Relaxed structures from a DFT study of CHC(O)O adsorbed on Rh(211)

They can include metastable forms and reference structures, such as a clean host or a free molecule. Learned potentials proposed many of the starting structures, and made any amorphous part.

A slab (C2HO2Rh72), relaxed in rev-vdW-DF2 with the first 36 atoms held:
77
Lattice="10.4379 0 0 -2.0876 10.227 0 0 0 25" pbc="T T F"
Rh 9.394 0.852 6
Rh 7.307 2.557 6
Rh 5.219 4.261 6
Rh 3.131 5.966 6
Rh 1.044 7.67 6
Rh -1.044 9.375 6
Rh 3.479 0 6.778
Rh 1.392 1.704 6.778
Rh -0.696 3.409 6.778
Rh 7.654 5.114 6.778
Rh 5.567 6.818 6.778
Rh 3.479 8.523 6.778
Rh 5.915 0.852 7.556
Rh 3.827 2.557 7.556
Rh 1.74 4.261 7.556
Rh -0.348 5.966 7.556
Rh 8.002 7.67 7.556
Rh 5.915 9.375 7.556
Rh 0 0 8.334
Rh 8.35 1.704 8.334
Rh 6.263 3.409 8.334
Rh 4.175 5.114 8.334
Rh 2.088 6.818 8.334
Rh 0 8.523 8.334
Rh 2.436 0.852 9.112
Rh 0.348 2.557 9.112
Rh 8.698 4.261 9.112
Rh 6.611 5.966 9.112
Rh 4.523 7.67 9.112
Rh 2.436 9.375 9.112
Rh 6.959 0 9.89
Rh 4.871 1.704 9.89
Rh 2.783 3.409 9.89
Rh 0.696 5.114 9.89
Rh -1.392 6.818 9.89
Rh 6.959 8.523 9.89
Rh 7.297 2.542 10.638
Rh 5.2 4.252 10.646
Rh 1.033 7.662 10.646
Rh 9.386 0.831 10.651
Rh 3.12 5.953 10.653
Rh -1.054 9.362 10.655
Rh 1.373 1.677 11.407
Rh 9.725 3.388 11.393
Rh 7.626 5.096 11.409
Rh 5.543 6.775 11.433
Rh 3.462 8.501 11.398
Rh 1.374 10.205 11.397
Rh 5.91 0.86 12.192
Rh 3.829 2.548 12.171
Rh 1.735 4.258 12.17
Rh -0.347 5.973 12.169
Rh 7.988 7.652 12.19
Rh 5.913 9.367 12.176
Rh 0.007 0 13.032
Rh 8.348 1.7 13.021
Rh 6.278 3.392 12.953
Rh 2.086 6.829 13.02
Rh 0.006 8.52 13.033
Rh 4.18 5.137 13.142
Rh 2.443 0.833 13.709
Rh 0.314 2.539 13.702
Rh 8.715 4.243 13.686
Rh 4.512 7.701 13.705
Rh 2.435 9.393 13.701
Rh 6.633 5.953 13.791
Rh 2.736 3.369 14.404
Rh 0.654 5.075 14.403
Rh -1.387 6.793 14.417
Rh 6.945 8.52 14.42
Rh 4.861 10.193 14.418
Rh 4.869 1.687 14.48
C 4.048 4.724 15.136
C 5.364 4.24 15.627
O 6.322 5.09 15.726
H 3.627 5.536 15.754
O 5.529 3.003 15.952

A slab (C2HO2Rh72), relaxed in rev-vdW-DF2 with the first 36 atoms held:
77
Lattice="10.4379 0 0 -2.0876 10.227 0 0 0 25" pbc="T T F"
Rh 9.394 0.852 6
Rh 7.307 2.557 6
Rh 5.219 4.261 6
Rh 3.131 5.966 6
Rh 1.044 7.67 6
Rh -1.044 9.375 6
Rh 3.479 0 6.778
Rh 1.392 1.704 6.778
Rh -0.696 3.409 6.778
Rh 7.654 5.114 6.778
Rh 5.567 6.818 6.778
Rh 3.479 8.523 6.778
Rh 5.915 0.852 7.556
Rh 3.827 2.557 7.556
Rh 1.74 4.261 7.556
Rh -0.348 5.966 7.556
Rh 8.002 7.67 7.556
Rh 5.915 9.375 7.556
Rh 0 0 8.334
Rh 8.35 1.704 8.334
Rh 6.263 3.409 8.334
Rh 4.175 5.114 8.334
Rh 2.088 6.818 8.334
Rh 0 8.523 8.334
Rh 2.436 0.852 9.112
Rh 0.348 2.557 9.112
Rh 8.698 4.261 9.112
Rh 6.611 5.966 9.112
Rh 4.523 7.67 9.112
Rh 2.436 9.375 9.112
Rh 6.959 0 9.89
Rh 4.871 1.704 9.89
Rh 2.783 3.409 9.89
Rh 0.696 5.114 9.89
Rh -1.392 6.818 9.89
Rh 6.959 8.523 9.89
Rh 9.383 0.843 10.647
Rh 7.307 2.555 10.64
Rh 5.21 4.245 10.648
Rh 3.117 5.95 10.659
Rh 1.034 7.649 10.666
Rh -1.047 9.351 10.678
Rh 1.375 1.681 11.396
Rh 9.728 3.387 11.394
Rh 7.638 5.088 11.395
Rh 5.543 6.796 11.399
Rh 3.456 8.507 11.39
Rh 1.381 10.2 11.408
Rh 5.924 0.862 12.162
Rh 3.827 2.558 12.17
Rh 1.722 4.276 12.2
Rh -0.351 5.956 12.184
Rh 7.995 7.66 12.173
Rh 5.909 9.374 12.169
Rh 10.429 0.003 13.024
Rh 8.347 1.702 13.028
Rh 6.262 3.407 13.03
Rh 4.171 5.1 13.018
Rh 2.097 6.811 13.129
Rh -0.004 8.569 13.056
Rh 2.426 0.872 13.697
Rh 0.332 2.534 13.691
Rh 8.682 4.225 13.69
Rh 6.596 5.954 13.685
Rh 4.559 7.656 13.701
Rh 2.465 9.409 13.778
Rh 4.844 1.681 14.412
Rh 2.762 3.356 14.412
Rh 8.912 6.711 14.443
Rh 6.925 8.495 14.405
Rh 4.883 10.222 14.412
Rh 0.635 4.979 14.497
C 2.382 7.812 14.98
O -0.002 7.993 15.199
C 1.101 7.305 15.464
H 3.223 7.498 15.637
O 1.031 6.21 16.138

A slab (C2HO2Rh72), relaxed in rev-vdW-DF2 with the first 36 atoms held:
77
Lattice="10.4379 0 0 -2.0876 10.227 0 0 0 25" pbc="T T F"
Rh 9.394 0.852 6
Rh 7.307 2.557 6
Rh 5.219 4.261 6
Rh 3.131 5.966 6
Rh 1.044 7.67 6
Rh -1.044 9.375 6
Rh 3.479 0 6.778
Rh 1.392 1.704 6.778
Rh -0.696 3.409 6.778
Rh 7.654 5.114 6.778
Rh 5.567 6.818 6.778
Rh 3.479 8.523 6.778
Rh 5.915 0.852 7.556
Rh 3.827 2.557 7.556
Rh 1.74 4.261 7.556
Rh -0.348 5.966 7.556
Rh 8.002 7.67 7.556
Rh 5.915 9.375 7.556
Rh 0 0 8.334
Rh 8.35 1.704 8.334
Rh 6.263 3.409 8.334
Rh 4.175 5.114 8.334
Rh 2.088 6.818 8.334
Rh 0 8.523 8.334
Rh 2.436 0.852 9.112
Rh 0.348 2.557 9.112
Rh 8.698 4.261 9.112
Rh 6.611 5.966 9.112
Rh 4.523 7.67 9.112
Rh 2.436 9.375 9.112
Rh 6.959 0 9.89
Rh 4.871 1.704 9.89
Rh 2.783 3.409 9.89
Rh 0.696 5.114 9.89
Rh -1.392 6.818 9.89
Rh 6.959 8.523 9.89
Rh 9.382 0.842 10.646
Rh 5.223 4.259 10.638
Rh 3.126 5.951 10.641
Rh 1.034 7.654 10.649
Rh -1.055 9.361 10.645
Rh 7.296 2.55 10.652
Rh 1.384 1.677 11.406
Rh 9.725 3.384 11.398
Rh 7.639 5.09 11.395
Rh 5.551 6.794 11.398
Rh 3.45 8.505 11.416
Rh 1.372 10.202 11.409
Rh 5.896 0.835 12.189
Rh 3.832 2.554 12.167
Rh 1.737 4.26 12.179
Rh -0.353 5.969 12.185
Rh 7.999 7.657 12.191
Rh 5.913 9.37 12.17
Rh 10.391 0.03 12.985
Rh 8.339 1.716 13.033
Rh 6.253 3.406 13.035
Rh 4.17 5.1 13.026
Rh 2.105 6.802 12.991
Rh -0.038 8.525 13.057
Rh 0.335 2.561 13.696
Rh 8.686 4.25 13.696
Rh 6.614 5.948 13.701
Rh 4.532 7.643 13.686
Rh 2.425 0.841 13.799
Rh 2.466 9.355 13.773
Rh 4.858 1.691 14.42
Rh 2.754 3.359 14.411
Rh 0.687 5.065 14.424
Rh 6.902 8.473 14.419
Rh 4.879 10.198 14.412
Rh 9.007 6.75 14.49
C -0.302 9.524 14.899
H -1.293 9.632 15.387
C 0.522 8.47 15.534
O 1.798 8.581 15.626
O -0.095 7.408 15.977

A slab (C2HO2Rh72), relaxed in rev-vdW-DF2 with the first 36 atoms held:
77
Lattice="10.4379 0 0 -2.0876 10.227 0 0 0 25" pbc="T T F"
Rh 9.394 0.852 6
Rh 7.307 2.557 6
Rh 5.219 4.261 6
Rh 3.131 5.966 6
Rh 1.044 7.67 6
Rh -1.044 9.375 6
Rh 3.479 0 6.778
Rh 1.392 1.704 6.778
Rh -0.696 3.409 6.778
Rh 7.654 5.114 6.778
Rh 5.567 6.818 6.778
Rh 3.479 8.523 6.778
Rh 5.915 0.852 7.556
Rh 3.827 2.557 7.556
Rh 1.74 4.261 7.556
Rh -0.348 5.966 7.556
Rh 8.002 7.67 7.556
Rh 5.915 9.375 7.556
Rh 0 0 8.334
Rh 8.35 1.704 8.334
Rh 6.263 3.409 8.334
Rh 4.175 5.114 8.334
Rh 2.088 6.818 8.334
Rh 0 8.523 8.334
Rh 2.436 0.852 9.112
Rh 0.348 2.557 9.112
Rh 8.698 4.261 9.112
Rh 6.611 5.966 9.112
Rh 4.523 7.67 9.112
Rh 2.436 9.375 9.112
Rh 6.959 0 9.89
Rh 4.871 1.704 9.89
Rh 2.783 3.409 9.89
Rh 0.696 5.114 9.89
Rh -1.392 6.818 9.89
Rh 6.959 8.523 9.89
Rh 7.302 2.554 10.643
Rh 3.122 5.951 10.648
Rh 9.38 0.841 10.65
Rh 5.21 4.245 10.653
Rh 1.028 7.666 10.657
Rh -1.061 9.364 10.653
Rh 1.374 1.68 11.398
Rh 9.722 3.388 11.397
Rh 7.636 5.094 11.397
Rh 5.549 6.795 11.399
Rh 3.452 8.502 11.409
Rh 1.375 10.198 11.403
Rh 5.91 0.849 12.174
Rh 3.827 2.554 12.175
Rh 1.724 4.27 12.187
Rh -0.351 5.961 12.172
Rh 8.024 7.661 12.197
Rh 5.913 9.375 12.175
Rh 10.427 0.008 13.022
Rh 8.344 1.699 13.04
Rh 6.264 3.406 13.037
Rh 4.177 5.108 13.027
Rh 2.105 6.792 12.991
Rh -0.015 8.519 13.149
Rh 2.414 0.889 13.694
Rh 0.333 2.566 13.693
Rh 8.666 4.229 13.687
Rh 6.609 5.956 13.696
Rh 4.523 7.654 13.697
Rh 2.421 9.352 13.795
Rh 4.847 1.695 14.415
Rh 2.756 3.382 14.412
Rh 6.918 8.481 14.411
Rh 4.832 10.174 14.414
Rh 0.702 5.058 14.453
Rh 8.979 6.79 14.475
C 0.865 8.767 14.984
H 0.454 9.61 15.588
O 0.154 6.58 15.797
C 1.067 7.606 15.916
O 1.917 7.577 16.776

A slab (C2HO2Rh72), relaxed in rev-vdW-DF2 with the first 36 atoms held:
77
Lattice="10.4379 0 0 -2.0876 10.227 0 0 0 25" pbc="T T F"
Rh 9.394 0.852 6
Rh 7.307 2.557 6
Rh 5.219 4.261 6
Rh 3.131 5.966 6
Rh 1.044 7.67 6
Rh -1.044 9.375 6
Rh 3.479 0 6.778
Rh 1.392 1.704 6.778
Rh -0.696 3.409 6.778
Rh 7.654 5.114 6.778
Rh 5.567 6.818 6.778
Rh 3.479 8.523 6.778
Rh 5.915 0.852 7.556
Rh 3.827 2.557 7.556
Rh 1.74 4.261 7.556
Rh -0.348 5.966 7.556
Rh 8.002 7.67 7.556
Rh 5.915 9.375 7.556
Rh 0 0 8.334
Rh 8.35 1.704 8.334
Rh 6.263 3.409 8.334
Rh 4.175 5.114 8.334
Rh 2.088 6.818 8.334
Rh 0 8.523 8.334
Rh 2.436 0.852 9.112
Rh 0.348 2.557 9.112
Rh 8.698 4.261 9.112
Rh 6.611 5.966 9.112
Rh 4.523 7.67 9.112
Rh 2.436 9.375 9.112
Rh 6.959 0 9.89
Rh 4.871 1.704 9.89
Rh 2.783 3.409 9.89
Rh 0.696 5.114 9.89
Rh -1.392 6.818 9.89
Rh 6.959 8.523 9.89
Rh 5.207 4.249 10.647
Rh 1.035 7.654 10.646
Rh 9.378 0.831 10.668
Rh 7.295 2.542 10.652
Rh 3.117 5.948 10.654
Rh -1.064 9.365 10.671
Rh 1.369 1.679 11.4
Rh 9.709 3.368 11.409
Rh 7.635 5.089 11.397
Rh 5.547 6.795 11.395
Rh 3.459 8.496 11.404
Rh 1.376 10.205 11.394
Rh 5.913 0.849 12.173
Rh 3.832 2.562 12.173
Rh 1.74 4.262 12.174
Rh -0.349 5.96 12.173
Rh 8.008 7.662 12.174
Rh 5.907 9.366 12.17
Rh 6.268 3.404 13.014
Rh 4.186 5.109 13.023
Rh 2.082 6.822 13.024
Rh 0 8.519 13.013
Rh 0.037 0.034 13.079
Rh 8.364 1.728 13.164
Rh 2.469 0.854 13.697
Rh 0.384 2.604 13.704
Rh 8.691 4.285 13.703
Rh 6.606 5.968 13.695
Rh 4.511 7.651 13.703
Rh 2.414 9.359 13.703
Rh 4.835 1.67 14.411
Rh 2.777 3.386 14.416
Rh 0.676 5.099 14.419
Rh 9.028 6.77 14.415
Rh 6.881 8.416 14.436
Rh 4.832 10.187 14.413
C 8.256 1.318 15.163
O 8.046 9.972 15.18
C 9.45 0.749 15.844
H 7.796 2.106 15.781
O 9.834 1.105 16.939
